Relaxed surfaces of GaTaW8S15Se3 (P3m1)

Miller indices refer to the conventional cell with roughly a = 9.6 Å, c = 7.2 Å. A slab's termination, or an adsorbate's site, needn't be the most stable one. Unless it was free, the lattice is the bulk crystal's, which may come from another functional.

A (0001) slab (2 Ga, 30 S, 6 Se, 2 Ta and 16 W atoms), relaxed in r2SCAN+rVV10 with the first 19 atoms held:
56
Lattice="9.6226 0 0 -4.8113 8.3334 0 0 0 27.5141" pbc="T T F"
Ga 0 0 12.789
Se -1.631 4.614 14.725
Se 1.631 4.614 14.725
Se 0 7.439 14.725
S 0 1.871 14.909
S 3.216 1.857 14.901
S 6.406 1.857 14.901
S 4.811 4.62 14.901
S -3.191 7.398 14.909
S 3.191 7.398 14.909
W 0 5.556 16.42
Ta 0 0 16.481
W 3.211 0.024 16.453
W 6.412 0.024 16.453
W 1.626 2.769 16.453
W 4.811 2.778 16.46
W 7.996 2.769 16.453
W 3.227 5.541 16.453
W 6.396 5.541 16.453
Se -1.631 4.614 7.622
Se 1.631 4.614 7.622
Se 0 7.439 7.622
S 0 1.859 7.791
S 3.214 1.856 7.8
S 6.408 1.856 7.8
S 4.811 4.622 7.8
S -3.202 7.404 7.791
S 3.202 7.404 7.791
W 3.206 0.02 9.344
W 6.417 0.02 9.344
W 1.62 2.766 9.344
W 8.002 2.766 9.344
W 3.226 5.547 9.344
W 6.397 5.547 9.344
W 0 5.556 9.315
Ta 0 0 9.359
W 4.811 2.778 9.36
S 0 1.91 10.924
S 3.214 1.856 10.913
S 6.408 1.856 10.913
S -1.601 4.631 10.86
S 1.601 4.631 10.86
S 4.811 4.622 10.913
S -3.157 7.378 10.924
S 0 7.404 10.86
S 3.157 7.378 10.924
S 0 1.919 18.039
S 3.218 1.858 18.016
S 6.404 1.858 18.016
S -1.601 4.631 17.969
S 1.601 4.631 17.969
S 4.811 4.617 18.016
S -3.15 7.374 18.039
S 0 7.404 17.969
S 3.15 7.374 18.039
Ga 0 0 19.858

A (0001) slab (2 Ga, 30 S, 6 Se, 2 Ta and 16 W atoms), relaxed in r2SCAN+rVV10 with the first 19 atoms held:
56
Lattice="9.6226 0 0 -4.8113 8.3334 0 0 0 27.4168" pbc="T T F"
Ta 0 0 11.142
W 3.211 0.024 11.114
W 6.412 0.024 11.114
W 1.626 2.769 11.114
W 4.811 2.778 11.121
W 7.996 2.769 11.114
W 3.227 5.541 11.114
W 6.396 5.541 11.114
W 0 5.556 11.081
S -1.6 4.632 12.632
S 1.6 4.632 12.632
S 0 7.403 12.632
S 0 1.907 12.692
S 3.216 1.857 12.682
S 6.406 1.857 12.682
S 4.811 4.619 12.682
S -3.16 7.38 12.692
S 3.16 7.38 12.692
Ga 0 0 14.725
Ga 0 0 7.719
Se -1.631 4.614 9.391
Se 1.631 4.614 9.391
Se 0 7.439 9.391
S 0 1.885 9.562
S 3.218 1.858 9.565
S 6.405 1.858 9.565
S 4.811 4.618 9.565
S -3.179 7.391 9.562
S 3.179 7.391 9.562
Se -1.63 4.614 16.448
Se 1.63 4.614 16.448
Se 0 7.438 16.448
S 0 1.874 16.623
S 3.214 1.856 16.617
S 6.408 1.856 16.617
S 4.811 4.622 16.617
S -3.189 7.397 16.623
S 3.189 7.397 16.623
W 0 5.556 18.138
Ta 0 0 18.216
W 3.207 0.02 18.171
W 6.416 0.02 18.171
W 1.621 2.767 18.171
W 4.811 2.778 18.167
W 8.002 2.767 18.171
W 3.226 5.546 18.171
W 6.397 5.546 18.171
S 3.214 1.856 19.728
S 6.409 1.856 19.728
S -1.601 4.631 19.689
S 1.601 4.631 19.689
S 4.811 4.622 19.728
S 0 7.405 19.689
S 0 1.893 19.752
S -3.171 7.387 19.752
S 3.171 7.387 19.752

A (10-10) slab (2 Ga, 30 S, 6 Se, 2 Ta and 16 W atoms), relaxed in r2SCAN+rVV10 with the first 28 atoms held:
56
Lattice="7.2753 0 0 0 9.6226 0 0 0 31.617" pbc="T T F"
W 3.61 0 12.135
W 3.643 3.227 12.15
W 3.643 6.396 12.15
Se 1.915 1.631 13.077
S 5.161 1.6 13.059
S 2.091 4.811 13.071
S 5.21 4.811 13.071
Se 1.915 7.992 13.077
S 5.161 8.022 13.059
W 3.643 1.626 14.922
W 3.65 4.811 14.913
W 3.643 7.996 14.922
S 2.099 0 15.819
S 5.22 0 15.783
S 2.091 3.216 15.834
S 5.21 3.216 15.834
S 2.091 6.406 15.834
S 5.21 6.406 15.834
Ta 3.671 0 17.691
Ga 7.254 0 17.691
W 3.643 3.211 17.667
W 3.643 6.412 17.667
S 2.099 1.62 18.626
S 5.22 1.652 18.644
Se 1.915 4.811 18.585
S 5.161 4.811 18.621
S 2.099 8.002 18.626
S 5.22 7.971 18.644
S 4.583 4.811 7.205
S 3.656 1.701 7.36
S 3.656 7.922 7.36
Ga 6.792 4.811 8.072
Ta 3.768 4.811 9.36
W 3.654 1.48 9.465
W 3.654 8.143 9.465
Se 1.805 0 10.196
S 2.124 3.222 10.206
S 2.124 6.401 10.206
S 5.294 0 10.297
S 5.267 3.156 10.271
S 5.267 6.467 10.271
W 3.604 4.811 20.421
W 3.656 1.587 20.496
W 3.656 8.036 20.496
S 5.275 0 21.407
S 5.236 3.246 21.377
S 5.236 6.376 21.377
S 2.112 0 21.507
Se 1.872 3.19 21.486
Se 1.872 6.432 21.486
W 3.681 3.564 23.045
W 3.681 6.059 23.045
W 3.783 0 23.142
S 4.333 1.705 24.441
S 4.333 7.918 24.441
S 3.702 4.811 24.993
